Relaxed structures from a DFT study of the asymmetric 45.0° grain boundary (4 -4 1)/(-1 -14 10) (Σ99) in CsCl-type NiAl

They can include metastable forms and reference structures, such as a clean host or a free molecule. Learned potentials proposed many of the starting structures, and made any amorphous part.

A form of the boundary (190 Al and 190 Ni atoms), relaxed in r2SCAN:
380
Lattice="11.8076 0 -0.0079 -2.0837 11.9699 -0.0028 0.5168 -1.8783 32.2986" pbc="T T T"
Ni -1.042 5.985 0
Ni 10.035 9.954 0.008
Al 9.737 3.753 0.245
Al 9.013 7.73 0.242
Al 8.344 11.731 0.247
Ni 8.698 1.517 0.48
Ni 7.991 5.49 0.494
Ni 7.301 9.499 0.492
Al 6.255 7.252 0.737
Al 5.568 11.25 0.744
Al 6.941 3.263 0.753
Ni 5.885 1.024 0.982
Ni 5.205 5.011 1.023
Ni 4.521 9.018 0.969
Al 3.484 6.771 1.245
Al 2.768 10.758 1.238
Al 4.146 2.782 1.266
Ni 3.106 0.53 1.492
Ni 2.433 4.549 1.545
Ni 1.736 8.523 1.473
Al -0.004 10.267 1.749
Al 1.389 2.303 1.766
Al 0.694 6.288 1.759
Ni 0.359 0.059 1.99
Ni -0.347 4.063 1.996
Ni -1.056 8.025 1.979
Al 10.446 1.817 2.234
Al 9.712 5.802 2.262
Al 9.029 9.789 2.263
Ni 8.702 3.555 2.463
Ni 7.982 7.555 2.504
Ni 7.313 11.561 2.477
Al 7.639 1.332 2.707
Al 6.963 5.317 2.749
Al 6.246 9.31 2.73
Ni 5.894 3.084 2.983
Ni 5.226 7.058 2.998
Ni 4.48 11.084 2.958
Al 4.839 0.855 3.228
Al 3.495 8.819 3.206
Al 4.172 4.835 3.301
Ni 3.105 2.606 3.546
Ni 2.45 6.587 3.508
Ni 1.747 10.576 3.495
Al 0.702 8.327 3.716
Al 2.078 0.361 3.751
Al 1.386 4.355 3.763
Ni 0.366 2.099 4.041
Ni -0.374 6.104 4.011
Ni -0.992 10.081 3.985
Al 11.136 -0.126 4.232
Al 10.408 3.865 4.225
Al 9.715 7.86 4.235
Ni 9.391 1.608 4.439
Ni 7.946 9.611 4.525
Ni 8.682 5.646 4.578
Al 7.65 3.383 4.676
Al 6.211 11.35 4.655
Al 6.947 7.372 4.761
Ni 6.589 1.149 4.927
Ni 5.997 5.159 5.022
Ni 5.212 9.098 4.993
Al 4.861 2.923 5.214
Al 3.486 10.861 5.221
Al 4.196 6.855 5.254
Ni 2.47 8.59 5.403
Ni 3.794 0.716 5.462
Ni 3.031 4.625 5.635
Al 1.333 6.38 5.764
Al 0.774 10.436 5.768
Al 2.054 2.427 5.888
Ni 0.33 4.146 5.921
Ni -0.338 8.168 5.932
Ni 1.077 0.208 6.018
Al 9.724 9.924 6.134
Al 11.029 1.948 6.278
Al 10.421 5.911 6.335
Ni 9.949 -0.341 6.366
Ni 9.313 3.688 6.372
Ni 8.682 7.657 6.474
Al 8.347 1.51 6.661
Al 6.983 9.351 6.809
Ni 6.623 3.161 6.869
Ni 5.379 11.215 6.919
Al 7.732 5.376 6.98
Ni 5.968 7.11 7.036
Al 5.594 0.832 7.076
Al 4.876 4.935 7.133
Al 4.208 9.026 7.176
Ni 3.067 6.636 7.404
Ni 4.009 2.75 7.453
Al 1.399 8.485 7.637
Ni -0.258 10.464 7.917
Al 11.579 -0.228 7.997
Al 2.701 0.815 8.044
Ni 10.985 4.134 8.022
Al 1.787 4.375 7.99
Ni 0.675 2.074 8.124
Ni 0.257 6.432 8.063
Al -1.349 8.303 8.066
Ni 9.855 1.344 8.513
Al 2.088 10.737 8.818
Ni 8.451 3.406 8.912
Ni 5.884 8.717 9.014
Al 5.918 3.455 9.133
Al 4.678 6.536 9.147
Ni 4.419 10.827 9.122
Al 7.04 10.896 9.109
Ni 4.944 1.117 9.209
Al 7.437 1.095 9.174
Al 8.143 7.929 9.248
Ni 3.235 8.51 9.152
Ni 6.998 5.721 9.264
Al 9.646 5.501 9.481
Ni 9.444 10.094 9.764
Al 11.006 2.925 9.957
Al 0.698 0.577 10.18
Ni 0.278 5.16 10.164
Ni -1.138 7.606 10.203
Ni 1.686 2.842 10.292
Al 1.336 7.405 10.284
Al -0.041 9.884 10.284
Ni 3.047 0.194 10.621
Al 2.723 5.013 10.597
Al 4.014 2.529 10.807
Ni 5.125 4.845 11.025
Ni 2.308 9.668 10.996
Al 5.47 -0.116 11.09
Al 4.745 9.407 11.071
Ni 7.931 -0.293 11.245
Ni 6.457 2.171 11.168
Al 7.569 4.411 11.218
Al 6.199 7.082 11.206
Ni 3.668 7.193 11.164
Ni 7.271 9.324 11.193
Al 8.94 1.936 11.336
Ni 8.593 6.641 11.499
Al 10.383 -0.516 11.606
Ni 9.978 4.146 11.785
Al 9.616 8.903 11.89
Ni 11.349 1.702 12.052
Al -0.78 6.328 12.112
Ni -1.123 11.164 12.14
Al 0.605 3.906 12.246
Ni 0.238 8.57 12.335
Al 1.988 1.445 12.443
Ni 1.622 6.134 12.505
Ni 3.017 3.674 12.674
Al 1.263 10.887 12.708
Ni 4.408 1.18 12.909
Al 2.639 8.362 12.941
Al 4.075 5.867 13.029
Al 5.461 3.431 13.054
Ni 3.74 10.576 13.098
Al 6.858 0.888 13.215
Ni 6.548 5.671 13.206
Ni 5.094 8.128 13.212
Ni 7.9 3.122 13.317
Al 6.191 10.344 13.303
Ni 9.287 0.629 13.508
Al 7.562 7.893 13.457
Al 8.93 5.363 13.659
Ni 8.603 10.11 13.74
Al 10.295 2.874 13.884
Ni 9.971 7.595 13.959
Al 11.711 0.354 14.066
Ni -0.443 5.084 14.169
Al -0.791 9.828 14.244
Ni 0.904 2.587 14.335
Ni 2.319 0.118 14.549
Al 0.588 7.32 14.455
Al 1.97 4.823 14.618
Al 3.344 2.352 14.788
Ni 1.611 9.569 14.789
Al 4.752 -0.157 14.964
Ni 4.394 4.566 15.037
Ni 3.022 7.04 14.96
Ni 5.782 2.106 15.111
Al 4.06 9.298 15.148
Ni 7.211 -0.44 15.232
Al 5.476 6.804 15.226
Al 6.856 4.338 15.301
Ni 6.51 9.038 15.394
Al 8.236 1.825 15.457
Al 9.634 -0.692 15.647
Ni 7.911 6.567 15.564
Ni 9.271 4.066 15.771
Al 8.942 8.792 15.852
Ni 10.655 1.541 15.952
Al 10.325 6.296 16.049
Ni 9.972 11.025 16.138
Al -0.106 3.784 16.249
Ni -0.436 8.54 16.346
Al 1.277 1.289 16.446
Ni 0.948 6.015 16.527
Ni 2.308 3.513 16.734
Al 0.585 10.772 16.652
Al 1.983 8.255 16.841
Ni 3.709 1.043 16.904
Al 3.363 5.743 16.997
Al 6.159 0.782 17.15
Al 4.743 3.276 17.073
Ni 3.008 10.52 17.067
Ni 4.437 7.974 17.188
Ni 7.197 3.041 17.338
Ni 5.825 5.515 17.262
Al 5.467 10.237 17.335
Ni 8.608 0.511 17.51
Al 6.875 7.729 17.51
Al 8.249 5.257 17.681
Ni 7.9 9.962 17.749
Al 9.631 2.761 17.843
Ni 9.316 7.494 17.963
Al 11.01 0.252 18.055
Ni 10.662 4.996 18.13
Al -1.492 9.727 18.232
Ni 0.248 2.486 18.339
Al -0.076 7.206 18.414
Ni 1.617 -0.029 18.558
Al 1.289 4.717 18.639
Al 2.657 2.187 18.841
Ni 0.932 9.452 18.79
Al 4.029 -0.264 18.995
Ni 2.319 6.958 18.981
Ni 5.125 1.953 19.087
Ni 3.671 4.41 19.092
Al 3.361 9.193 19.083
Ni 6.479 -0.496 19.201
Al 4.758 6.649 19.245
Al 6.145 4.214 19.269
Al 7.58 1.718 19.357
Ni 5.811 8.9 19.389
Al 8.956 -0.807 19.59
Ni 7.202 6.407 19.624
Ni 8.597 3.946 19.793
Al 8.231 8.636 19.855
Ni 9.982 1.51 19.963
Al 9.614 6.174 20.053
Ni 11.342 -1.083 20.158
Al 11 3.753 20.186
Ni -1.129 8.378 20.246
Al 0.603 1.177 20.409
Ni 0.241 5.934 20.514
Al -0.164 10.596 20.693
Ni 1.626 3.439 20.799
Al 1.279 8.144 20.962
Ni 2.949 0.757 21.105
Ni 6.551 2.888 21.135
Al 4.021 2.998 21.092
Al 2.65 5.67 21.08
Ni 3.762 7.909 21.13
Ni 2.289 10.373 21.053
Al 5.475 0.673 21.227
Al 4.75 10.196 21.208
Ni 7.911 0.412 21.302
Ni 5.095 5.235 21.273
Al 6.206 7.552 21.491
Al 7.496 5.068 21.701
Ni 7.172 9.886 21.677
Al 10.26 0.197 22.015
Al 8.883 2.675 22.014
Ni 8.533 7.238 22.007
Ni 11.357 2.474 22.095
Ni 9.941 4.92 22.135
Al 9.522 9.503 22.119
Al -0.787 7.156 22.342
Ni 0.775 -0.014 22.534
Al 0.573 4.579 22.817
Ni 3.222 4.359 23.034
Ni 6.985 1.571 23.146
Al 2.077 2.151 23.05
Al 2.782 8.985 23.124
Ni 5.276 8.963 23.089
Al 3.179 -0.816 23.189
Ni 5.8 -0.746 23.176
Al 5.542 3.544 23.151
Al 4.301 6.625 23.166
Ni 4.335 1.363 23.284
Ni 1.768 6.675 23.386
Al 8.132 -0.657 23.48
Ni 0.364 8.736 23.785
Al 11.568 1.778 24.232
Ni 9.963 3.648 24.235
Ni 9.544 8.006 24.174
Al 8.433 5.706 24.308
Ni -0.766 5.946 24.276
Al 7.519 9.266 24.255
Al -1.36 10.308 24.302
Ni 10.477 -0.384 24.381
Al 8.821 1.595 24.661
Ni 6.21 7.33 24.845
Ni 7.152 3.445 24.895
Al 6.011 1.054 25.122
Al 5.343 5.145 25.165
Al 4.625 9.248 25.222
Ni 4.252 2.97 25.262
Al 2.488 4.704 25.318
Ni 4.84 -1.135 25.379
Ni 3.596 6.92 25.43
Al 3.236 0.729 25.49
Al 1.872 8.57 25.637
Ni 1.538 2.423 25.825
Ni 0.906 6.393 25.927
Ni 0.27 10.421 25.933
Al -0.202 4.169 25.963
Al -0.81 8.132 26.021
Al 0.495 0.156 26.164
Ni 9.142 9.873 26.28
Ni 10.557 1.913 26.366
Ni 9.889 5.934 26.377
Al 8.165 7.653 26.41
Al 9.446 -0.356 26.53
Al 8.886 3.701 26.534
Ni 7.188 5.455 26.663
Ni 6.425 9.364 26.837
Ni 7.749 1.491 26.895
Al 6.023 3.225 27.044
Al 6.734 -0.781 27.077
Al 5.358 7.158 27.085
Ni 5.007 0.983 27.306
Ni 4.222 4.921 27.277
Ni 3.63 8.932 27.371
Al 3.273 2.708 27.537
Al 4.008 -1.269 27.643
Al 2.569 6.697 27.622
Ni 1.537 4.434 27.721
Ni 2.274 0.47 27.773
Ni 0.828 8.472 27.859
Al 0.504 2.221 28.064
Al -0.189 6.216 28.073
Al -0.917 10.206 28.066
Ni 11.212 0 28.313
Ni 10.593 3.977 28.287
Ni 9.853 7.982 28.257
Al 8.834 5.725 28.535
Al 8.141 9.719 28.548
Al 9.517 1.753 28.582
Ni 8.472 -0.496 28.803
Ni 7.769 3.493 28.791
Ni 7.114 7.474 28.752
Al 6.047 5.245 28.997
Al 6.724 1.261 29.092
Al 5.381 9.226 29.071
Ni 5.739 -1.004 29.341
Ni 4.993 3.022 29.301
Ni 4.325 6.997 29.315
Al 3.256 4.763 29.549
Al 3.973 0.77 29.568
Al 2.58 8.748 29.591
Ni 2.906 -1.481 29.821
Ni 2.237 2.525 29.794
Ni 1.517 6.525 29.835
Al 1.191 0.291 30.035
Al 0.507 4.278 30.037
Al -0.227 8.263 30.064
Ni 11.275 2.056 30.32
Ni 10.566 6.018 30.302
Ni 9.861 10.021 30.308
Al 10.223 -0.186 30.549
Al 9.525 3.792 30.539
Al 8.831 7.777 30.532
Ni 8.484 1.558 30.825
Ni 7.787 5.532 30.753
Ni 7.113 9.55 30.807
Al 6.073 7.298 31.032
Al 7.451 -0.677 31.06
Al 6.735 3.309 31.053
Ni 5.699 1.063 31.329
Ni 5.014 5.069 31.276
Ni 4.334 9.056 31.316
Al 3.278 6.817 31.545
Al 4.651 -1.17 31.555
Al 3.965 2.828 31.561
Ni 2.918 0.581 31.806
Ni 2.228 4.591 31.805
Ni 1.521 8.563 31.818
Al 1.875 -1.651 32.051
Al 1.206 2.35 32.056
Al 0.482 6.327 32.053
Ni 0.184 0.126 32.29

A form of the boundary (190 Al and 190 Ni atoms), relaxed in r2SCAN:
380
Lattice="11.8076 0 0.0106 -2.0837 11.9699 -0.0035 0.6195 -1.779 32.2876" pbc="T T T"
Ni -1.042 5.985 0
Ni 10.056 9.962 0.016
Al 9.731 3.754 0.241
Al 9.011 7.726 0.248
Al 8.345 11.732 0.247
Ni 8.698 1.519 0.484
Ni 7.984 5.487 0.506
Ni 7.3 9.498 0.492
Al 6.253 7.251 0.739
Al 5.57 11.252 0.744
Al 6.939 3.263 0.759
Ni 5.886 1.024 0.979
Ni 5.207 5.015 1.031
Ni 4.522 9.021 0.961
Al 3.487 6.774 1.24
Al 2.767 10.756 1.235
Al 4.148 2.784 1.274
Ni 3.104 0.533 1.484
Ni 2.439 4.552 1.537
Ni 1.741 8.523 1.488
Al -0.006 10.262 1.747
Al 1.394 2.307 1.763
Al 0.695 6.29 1.753
Ni 0.358 0.059 1.987
Ni -0.35 4.068 1.985
Ni -1.06 8.016 1.985
Al 10.449 1.82 2.226
Al 9.705 5.799 2.269
Al 9.031 9.786 2.264
Ni 8.697 3.553 2.468
Ni 7.979 7.553 2.512
Ni 7.32 11.565 2.475
Al 7.635 1.333 2.711
Al 6.251 9.311 2.725
Al 6.958 5.311 2.772
Ni 5.892 3.083 3.001
Ni 5.23 7.063 2.996
Ni 4.483 11.085 2.95
Al 4.84 0.852 3.21
Al 3.501 8.818 3.203
Al 4.177 4.834 3.302
Ni 2.45 6.596 3.502
Ni 1.744 10.57 3.493
Ni 3.11 2.608 3.568
Al 2.075 0.355 3.735
Al 1.38 4.362 3.739
Al 0.695 8.323 3.72
Ni 0.375 2.1 4.027
Ni -0.376 6.1 4.01
Ni -0.995 10.072 3.989
Al 11.15 -0.122 4.233
Al 10.407 3.861 4.214
Al 9.707 7.85 4.249
Ni 9.403 1.606 4.424
Ni 7.953 9.61 4.522
Ni 8.673 5.624 4.609
Al 6.215 11.351 4.641
Al 7.639 3.366 4.702
Al 6.954 7.347 4.775
Ni 6.556 1.147 4.932
Ni 5.233 9.084 4.976
Ni 5.975 5.111 5.064
Al 3.493 10.834 5.201
Al 4.828 2.889 5.271
Al 4.204 6.855 5.256
Ni 3.803 0.666 5.416
Ni 2.466 8.589 5.399
Ni 3.025 4.669 5.564
Al 1.324 6.397 5.778
Al 0.766 10.423 5.779
Al 2.088 2.471 5.879
Ni 0.33 4.147 5.889
Ni -0.349 8.16 5.937
Ni 1.135 0.245 6.02
Al 9.736 9.951 6.135
Al 11.069 1.949 6.26
Al 10.42 5.905 6.341
Ni 9.957 -0.349 6.361
Ni 9.339 3.652 6.363
Ni 8.694 7.648 6.512
Al 8.359 1.47 6.617
Al 7.002 9.333 6.806
Ni 6.605 3.065 6.917
Ni 5.396 11.168 6.884
Al 7.715 5.31 7.012
Ni 5.972 7.076 7.032
Al 5.603 0.753 7.068
Al 4.82 4.864 7.138
Al 4.231 9.012 7.16
Ni 3.082 6.652 7.409
Al 1.422 8.523 7.644
Al 11.582 -0.169 7.983
Al 2.873 0.924 7.95
Ni 10.966 4.156 8.011
Al 1.626 4.511 7.989
Ni -0.222 10.601 7.98
Ni 0.787 2.108 8.084
Ni 0.209 6.519 8.088
Al -1.311 8.413 8.082
Ni 9.903 1.465 8.441
Ni 3.604 3.273 8.539
Al 2.146 10.791 8.802
Ni 8.504 3.489 8.947
Ni 5.93 8.746 9.002
Al 7.497 1.171 9.146
Al 4.761 6.551 9.126
Ni 3.282 8.539 9.146
Ni 4.475 10.877 9.114
Al 7.084 10.951 9.076
Ni 5.046 1.217 9.188
Al 6.026 3.58 9.178
Ni 7.127 5.83 9.311
Al 8.213 8.026 9.292
Al 9.714 5.589 9.473
Ni 9.508 10.17 9.77
Al 11.11 2.961 9.94
Al 0.797 0.579 10.141
Ni 0.315 5.211 10.172
Ni -1.076 7.685 10.213
Ni 1.757 2.812 10.314
Al 1.399 7.437 10.276
Al 0.033 9.93 10.294
Al 2.794 5.009 10.51
Ni 3.132 0.242 10.591
Al 4.115 2.574 10.854
Ni 5.188 4.919 11.039
Ni 2.382 9.734 10.978
Al 5.543 -0.052 11.075
Ni 3.739 7.212 11.137
Al 4.804 9.456 11.062
Ni 7.997 -0.231 11.226
Ni 6.56 2.225 11.169
Al 7.646 4.478 11.245
Al 6.262 7.145 11.212
Ni 7.319 9.402 11.185
Al 9.026 1.993 11.327
Ni 8.664 6.706 11.519
Al 10.454 -0.454 11.591
Ni 10.062 4.194 11.77
Al 9.676 8.972 11.892
Ni 11.454 1.75 12.022
Al -0.708 6.382 12.11
Ni -1.055 11.22 12.144
Al 0.69 3.953 12.236
Ni 0.314 8.623 12.335
Al 2.075 1.489 12.442
Ni 1.701 6.167 12.476
Ni 3.099 3.737 12.683
Al 1.337 10.944 12.695
Ni 4.493 1.229 12.91
Al 2.714 8.407 12.913
Al 4.145 5.923 13.026
Al 5.548 3.487 13.056
Ni 3.809 10.63 13.086
Al 6.939 0.937 13.212
Ni 6.626 5.737 13.228
Ni 5.162 8.182 13.203
Ni 7.991 3.169 13.323
Al 6.257 10.405 13.295
Ni 9.367 0.681 13.494
Al 7.63 7.958 13.459
Al 9.011 5.41 13.657
Ni 8.668 10.177 13.742
Al 10.385 2.919 13.87
Ni 10.037 7.645 13.943
Al 11.787 0.415 14.062
Ni -0.36 5.129 14.163
Al -0.721 9.879 14.238
Ni 0.99 2.644 14.336
Al 0.663 7.366 14.44
Ni 2.393 0.168 14.541
Al 2.049 4.881 14.615
Al 3.427 2.403 14.785
Ni 1.684 9.612 14.766
Al 4.825 -0.108 14.957
Ni 4.479 4.623 15.033
Ni 3.094 7.102 14.95
Ni 5.864 2.151 15.107
Al 4.132 9.352 15.136
Ni 7.28 -0.388 15.234
Al 5.549 6.863 15.224
Al 6.937 4.387 15.302
Ni 6.581 9.1 15.388
Al 8.32 1.873 15.454
Al 9.707 -0.63 15.646
Ni 7.988 6.621 15.559
Ni 9.352 4.111 15.764
Al 9.014 8.847 15.845
Ni 10.736 1.599 15.953
Al 10.4 6.348 16.038
Ni -1.759 11.078 16.14
Al -0.056 3.842 16.257
Ni -0.393 8.591 16.342
Al 1.329 1.344 16.45
Ni 0.992 6.08 16.531
Al 0.636 10.821 16.648
Ni 2.355 3.569 16.735
Al 2.023 8.318 16.84
Ni 3.763 1.091 16.907
Al 3.407 5.804 16.992
Al 4.794 3.328 17.071
Ni 3.064 10.578 17.061
Al 6.211 0.838 17.158
Ni 4.48 8.04 17.188
Ni 7.249 3.089 17.344
Ni 5.865 5.568 17.262
Al 5.518 10.299 17.337
Ni 8.659 0.579 17.529
Al 6.917 7.788 17.51
Al 8.294 5.31 17.68
Ni 7.951 10.023 17.754
Al 9.681 2.825 17.855
Ni 9.353 7.547 17.959
Al 11.064 0.312 18.057
Ni 10.703 5.062 18.131
Al -1.444 9.776 18.232
Ni 0.307 2.546 18.351
Al -0.041 7.272 18.424
Ni 1.675 0.014 18.553
Al 1.332 4.781 18.637
Al 2.713 2.233 18.835
Ni 0.976 9.51 18.801
Al 4.086 -0.214 19
Ni 2.352 7.022 18.971
Ni 5.182 2.009 19.091
Ni 3.718 4.454 19.067
Al 3.405 9.254 19.083
Ni 6.535 -0.44 19.208
Al 4.795 6.704 19.239
Al 6.198 4.268 19.268
Al 7.63 1.784 19.381
Ni 5.85 8.962 19.385
Al 9.007 -0.753 19.6
Ni 7.245 6.454 19.612
Ni 8.642 4.024 19.819
Al 8.268 8.702 19.853
Ni 10.029 1.567 19.96
Al 9.653 6.238 20.059
Ni 11.399 -1.029 20.151
Al 11.051 3.809 20.185
Ni -1.11 8.441 20.273
Al 0.667 1.219 20.402
Ni 0.282 5.997 20.524
Al -0.11 10.645 20.704
Ni 1.679 3.485 20.775
Al 2.697 5.712 21.049
Al 1.317 8.198 20.968
Ni 3.024 0.789 21.11
Al 4.082 3.046 21.083
Ni 3.784 7.966 21.125
Ni 2.347 10.422 21.069
Al 5.539 0.735 21.233
Ni 6.604 2.979 21.158
Al 4.8 10.242 21.22
Ni 7.962 0.457 21.317
Ni 5.156 5.272 21.255
Al 6.228 7.617 21.441
Ni 7.211 9.949 21.703
Al 7.549 5.182 21.785
Al 10.311 0.261 22.001
Al 8.944 2.754 22.018
Ni 8.586 7.379 21.98
Ni 11.42 2.506 22.081
Ni 10.028 4.98 22.123
Al 9.547 9.612 22.154
Al -0.766 7.23 22.354
Ni 0.835 0.021 22.525
Al 0.629 4.602 22.821
Al 2.13 2.165 23.002
Ni 3.216 4.36 22.983
Ni 7.061 1.652 23.149
Al 4.317 6.611 23.117
Al 2.846 9.02 23.149
Ni 5.298 8.974 23.107
Al 3.26 -0.76 23.219
Ni 5.869 -0.686 23.181
Al 5.583 3.64 23.169
Ni 4.413 1.445 23.292
Ni 1.84 6.702 23.348
Al 8.197 -0.6 23.493
Ni 6.74 6.917 23.756
Ni 0.441 8.726 23.854
Al 11.654 1.778 24.212
Ni 10.134 3.672 24.206
Ni 9.556 8.083 24.211
Ni 10.565 -0.41 24.314
Al 8.718 5.68 24.306
Ni -0.623 6.035 24.283
Al 7.47 9.267 24.345
Al -1.239 10.36 24.312
Al 8.922 1.668 24.651
Ni 7.261 3.539 24.885
Al 6.112 1.179 25.135
Al 5.523 5.327 25.156
Al 4.74 9.438 25.227
Ni 4.371 3.114 25.263
Al 2.629 4.881 25.283
Ni 4.947 -0.977 25.411
Ni 3.739 7.126 25.378
Al 3.341 0.857 25.489
Al 1.985 8.721 25.678
Ni 1.649 2.543 25.783
Ni 1.004 6.539 25.931
Ni 0.387 10.54 25.933
Al -0.077 4.286 25.954
Al -0.726 8.241 26.035
Al 0.607 0.24 26.16
Ni 9.208 9.946 26.275
Ni 10.693 2.031 26.357
Ni 10.013 6.044 26.406
Al 8.255 7.719 26.416
Al 9.578 -0.233 26.515
Al 9.019 3.794 26.517
Ni 7.319 5.521 26.731
Ni 7.877 1.602 26.896
Ni 6.54 9.525 26.878
Al 6.14 3.336 27.039
Al 5.515 7.301 27.024
Al 6.85 -0.643 27.094
Ni 4.368 5.08 27.231
Ni 5.111 1.107 27.319
Ni 3.787 9.044 27.363
Al 3.39 2.844 27.52
Al 2.704 6.825 27.593
Al 4.128 -1.16 27.654
Ni 1.671 4.567 27.686
Ni 2.391 0.581 27.773
Ni 0.94 8.585 27.87
Al 0.637 2.341 28.046
Al -0.063 6.33 28.081
Al -0.807 10.313 28.061
Ni 11.338 0.119 28.305
Ni 10.719 4.091 28.285
Ni 9.968 8.091 28.268
Al 9.648 1.867 28.574
Al 8.963 5.829 28.556
Al 8.268 9.836 28.559
Ni 7.233 7.583 28.727
Ni 8.599 -0.379 28.802
Ni 7.893 3.595 28.792
Al 6.167 5.356 28.993
Al 6.842 1.373 29.091
Al 5.504 9.339 29.084
Ni 5.86 -0.894 29.344
Ni 5.114 3.128 29.298
Ni 4.452 7.108 29.293
Al 3.386 4.88 29.522
Al 4.092 0.88 29.569
Al 2.709 8.858 29.583
Ni 3.024 -1.375 29.819
Ni 2.364 2.638 29.782
Ni 1.647 6.638 29.826
Al 1.313 0.405 30.031
Al 0.638 4.392 30.026
Al -0.106 8.371 30.068
Ni 11.404 2.174 30.31
Ni 10.693 6.123 30.31
Ni 9.985 10.132 30.308
Al 10.35 -0.071 30.548
Al 9.649 3.901 30.542
Al 8.95 7.884 30.531
Ni 8.602 1.667 30.807
Ni 7.904 5.639 30.758
Ni 7.239 9.658 30.811
Al 6.195 7.407 31.021
Al 7.576 -0.566 31.059
Al 6.857 3.417 31.054
Ni 5.822 1.17 31.334
Ni 5.137 5.176 31.263
Ni 4.457 9.167 31.315
Al 3.404 6.928 31.536
Al 4.774 -1.061 31.551
Al 4.09 2.94 31.555
Ni 3.044 0.692 31.803
Ni 2.359 4.704 31.789
Ni 1.646 8.672 31.811
Al 1.998 -1.541 32.048
Al 1.333 2.464 32.047
Al 0.612 6.436 32.054
Ni 0.287 0.229 32.278
